Relaxed structures from a DFT study of these cases:
- solid Y(C5Me5)2(allyl); molecular crystal, 4 formula units per primitive cell
- gaseous Y(C5Me5)2(allyl); 4 formula units per primitive cell

They can include metastable forms, forms that only their symmetry keeps from distorting, and reference structures, such as a clean host or a free molecule. Many lattices were held, and may come from another functional.

The crystal (YC23H35), relaxed in rev-vdW-DF2 with the lattice free:
{"group": "P2_1/c", "cell": {"a": 8.811, "b": 17.413, "c": 15.977, "beta": 122.34}, "sites": [["C", "4e", 0.0277, 0.6445, 0.3859], ["C", "4e", 0.0886, 0.599, 0.1576], ["C", "4e", 0.1014, 0.1946, 0.1048], ["C", "4e", 0.1019, 0.1932, 0.713], ["C", "4e", 0.1306, 0.1178, 0.9721], ["C", "4e", 0.1551, 0.2304, 0.6476], ["C", "4e", 0.1704, 0.183, 0.0425], ["C", "4e", 0.2431, 0.6086, 0.0169], ["C", "4e", 0.2531, 0.1951, 0.6102], ["C", "4e", 0.2658, 0.2492, 0.5471], ["C", "4e", 0.2706, 0.7285, 0.6526], ["C", "4e", 0.2729, 0.5128, 0.6559], ["C", "4e", 0.2787, 0.584, 0.1873], ["C", "4e", 0.2874, 0.7234, 0.7447], ["C", "4e", 0.3106, 0.1128, 0.6237], ["C", "4e", 0.348, 0.5881, 0.1247], ["C", "4e", 0.3507, 0.2359, 0.4883], ["C", "4e", 0.3583, 0.0418, 0.3626], ["C", "4e", 0.3902, 0.5329, 0.364], ["C", "4e", 0.4044, 0.7123, 0.6332], ["C", "4e", 0.4148, 0.5519, 0.2801], ["C", "4e", 0.4324, 0.0352, 0.2258], ["C", "4e", 0.4726, 0.059, 0.3212], ["H", "4e", 0.0129, 0.5444, 0.1403], ["H", "4e", 0.0158, 0.6353, 0.091], ["H", "4e", 0.0324, 0.1154, 0.1865], ["H", "4e", 0.0388, 0.1366, 0.8946], ["H", "4e", 0.0399, 0.6743, 0.8296], ["H", "4e", 0.065, 0.0699, 0.9852], ["H", "4e", 0.0808, 0.6272, 0.2169], ["H", "4e", 0.0858, 0.5998, 0.4436], ["H", "4e", 0.1159, 0.2324, 0.771], ["H", "4e", 0.1346, 0.6499, 0.9981], ["H", "4e", 0.141, 0.6791, 0.3953], ["H", "4e", 0.1454, 0.0124, 0.1397], ["H", "4e", 0.1522, 0.7408, 0.0941], ["H", "4e", 0.176, 0.7418, 0.7514], ["H", "4e", 0.1792, 0.557, 0.9705], ["H", "4e", 0.1839, 0.1419, 0.7506], ["H", "4e", 0.1948, 0.0747, 0.5767], ["H", "4e", 0.2137, 0.0434, 0.3053], ["H", "4e", 0.2524, 0.0949, 0.9775], ["H", "4e", 0.2605, 0.2038, 0.4191], ["H", "4e", 0.2629, 0.522, 0.585], ["H", "4e", 0.2673, 0.0017, 0.8376], ["H", "4e", 0.2826, 0.5701, 0.688], ["H", "4e", 0.329, 0.6338, 0.9932], ["H", "4e", 0.3704, 0.0918, 0.7002], ["H", "4e", 0.3757, 0.5842, 0.4001], ["H", "4e", 0.3778, 0.7228, 0.5592], ["H", "4e", 0.38, 0.6819, 0.8], ["H", "4e", 0.3825, 0.0821, 0.4217], ["H", "4e", 0.3828, 0.2095, 0.9662], ["H", "4e", 0.386, 0.5165, 0.8952], ["H", "4e", 0.409, 0.1023, 0.6025], ["H", "4e", 0.4764, 0.2026, 0.5299], ["H", "4e", 0.4899, 0.1704, 0.8217], ["H", "4e", 0.4958, 0.5006, 0.5781], ["Y", "4e", 0.4551, 0.1863, 0.2259]]}

A free molecule (23 C, 35 H and 1 Y atoms), relaxed in rev-vdW-DF2:
59
pbc="F F F"
H -1.794 -3.26 0.109
H -1.177 -3.953 -1.4
H -2.065 -2.424 -1.434
H -0.604 -3.095 1.944
H 0.694 -2.14 2.691
H 1.046 -3.737 2.017
H 0.855 -0.976 -3.772
H -0.755 -1.545 -3.291
H 0.513 -2.715 -3.687
H 2.922 -1.208 2.094
H 3.973 -0.853 0.707
H 3.713 -2.53 1.22
H 2.961 -0.712 -3.074
H 3.93 -1.876 -2.158
H 3.818 -0.196 -1.609
H -3.443 -0.571 -1.132
H -2.829 0.754 -2.145
H -4.202 1.029 -1.063
H -3.153 -1.639 0.8
H -3.66 -0.719 2.225
H -2.171 -1.674 2.28
H -0.982 4.028 -0.879
H -2.736 3.856 -0.706
H -1.879 2.948 -1.965
H -1.29 1.172 4.115
H 0.362 0.954 3.521
H -0.756 -0.427 3.567
H 0.119 4.11 1.122
H 0.656 3.099 2.479
H -0.901 3.943 2.561
H 1.698 1.003 -2.542
H 0.46 2.359 -2.767
H 3.029 1.036 -0.139
H 2.559 2.418 0.995
H 1.088 3.384 -0.667
C -1.331 -3.005 -0.853
C 0.455 -2.818 1.854
C 0.324 -1.745 -3.191
C 3.214 -1.552 1.088
C 3.238 -1.021 -2.055
C -3.231 0.508 -1.147
C -2.779 -1.027 1.632
C -1.806 3.301 -0.924
C -0.685 0.65 3.352
C -0.222 3.393 1.884
C 1.115 1.809 -2.089
C 2.329 1.842 0.096
C 1.565 2.429 -0.919
C -0.024 -2.288 -0.675
C 0.768 -2.218 0.513
C 0.757 -1.77 -1.753
C 2.038 -1.667 0.162
C 2.04 -1.412 -1.242
C -2.295 0.911 -0.043
C -2.034 0.186 1.161
C -1.623 2.169 0.043
C -1.154 0.975 1.963
C -0.92 2.21 1.283
Y 0.264 0.299 -0.155

A free molecule (23 C, 35 H and 1 Y atoms), relaxed in rev-vdW-DF2:
59
pbc="F F F"
H -3.916 -1.827 -0.21
H -3.44 -3.221 -1.191
H -3.344 -1.59 -1.873
H -2.572 -2.874 2.523
H -3.248 -1.369 1.873
H -1.838 -1.321 2.949
H 0.355 -2.071 -3.156
H -1.419 -2.151 -3.213
H -0.472 -3.615 -2.895
H 0.58 -1.602 3.048
H 1.865 -2.415 2.13
H 0.489 -3.343 2.75
H 2.288 -2.126 -1.582
H 1.931 -3.777 -1.058
H 2.629 -2.622 0.09
H -0.181 3.892 -1.767
H 0.804 2.806 -2.768
H 1.572 4.122 -1.863
H -1.158 4.052 0.294
H 0.019 4.528 1.529
H -1.215 3.312 1.906
H 3.342 0.034 -1.52
H 3.689 1.744 -1.833
H 2.341 0.956 -2.665
H 1.255 2.364 3.556
H 1.196 0.598 3.42
H -0.29 1.557 3.254
H 3.441 -0.704 0.635
H 2.805 -0.425 2.27
H 3.988 0.692 1.573
H -3.207 0.24 -0.002
H -3.027 1.932 0.725
H -2.042 -0.093 -2.467
H -1.215 1.412 -3.15
H -1.954 2.76 -1.28
C -3.181 -2.174 -0.952
C -2.305 -1.879 2.122
C -0.53 -2.531 -2.687
C 0.78 -2.38 2.293
C 1.909 -2.721 -0.734
C 0.777 3.355 -1.814
C -0.536 3.667 1.115
C 2.871 1.012 -1.699
C 0.785 1.529 3.005
C 3.104 0.071 1.337
C -2.719 1.217 -0.041
C -1.663 0.916 -2.287
C -2.188 1.69 -1.245
C -1.776 -2.086 -0.434
C -1.39 -1.994 0.937
C -0.594 -2.267 -1.211
C 0.026 -2.161 1.013
C 0.521 -2.324 -0.32
C 0.986 2.453 -0.635
C 0.409 2.594 0.662
C 1.959 1.409 -0.574
C 1.03 1.639 1.527
C 2.014 0.93 0.771
Y -0.341 0.181 -0.182

A free molecule (23 C, 35 H and 1 Y atoms), relaxed in rev-vdW-DF2:
59
pbc="F F F"
H -2.701 0.3 2.517
H -3.615 1.65 1.823
H -1.915 1.872 2.261
H -2.858 -1.715 1.666
H -2.153 -2.719 0.383
H -3.804 -2.109 0.22
H -1.458 3.602 -1.362
H -1.465 3.467 0.409
H -2.995 3.526 -0.482
H -1.744 -2.586 -2.024
H -1.536 -1.467 -3.385
H -3.163 -1.858 -2.794
H -1.055 2.25 -3.321
H -2.78 1.895 -3.508
H -1.575 0.685 -3.974
H 0.101 1.296 3.437
H 1.214 2.339 2.523
H 1.825 1.338 3.847
H -1.003 -0.695 3.347
H 0.197 -1.864 3.917
H -0.941 -2.325 2.642
H 4.1 1.119 0.077
H 4.295 1.041 1.835
H 3.165 2.207 1.123
H 1.655 -3.972 1.177
H 1.045 -3.468 -0.405
H -0.051 -3.531 0.993
H 4.036 -0.924 -0.951
H 3.022 -2.362 -1.183
H 4.191 -2.303 0.149
H 0.457 2.511 -1.936
H 2.02 2.872 -1.017
H 0.389 0.07 -3.194
H 1.91 -0.962 -2.979
H 3.037 0.815 -1.786
C -2.628 1.151 1.827
C -2.793 -1.843 0.577
C -1.966 3.124 -0.512
C -2.124 -1.654 -2.474
C -1.809 1.452 -3.221
C 1.11 1.351 3.004
C -0.326 -1.496 3.015
C 3.552 1.18 1.029
C 0.968 -3.265 0.677
C 3.462 -1.699 -0.422
C 1.396 2.133 -1.523
C 1.332 -0.09 -2.666
C 1.991 0.987 -2.063
C -2.247 0.722 0.44
C -2.308 -0.598 -0.108
C -1.975 1.627 -0.63
C -2.063 -0.502 -1.512
C -1.884 0.875 -1.839
C 1.369 0.222 2.047
C 0.675 -1.026 2.003
C 2.462 0.156 1.13
C 1.306 -1.841 1.013
C 2.423 -1.118 0.49
Y 0.228 0.154 -0.327
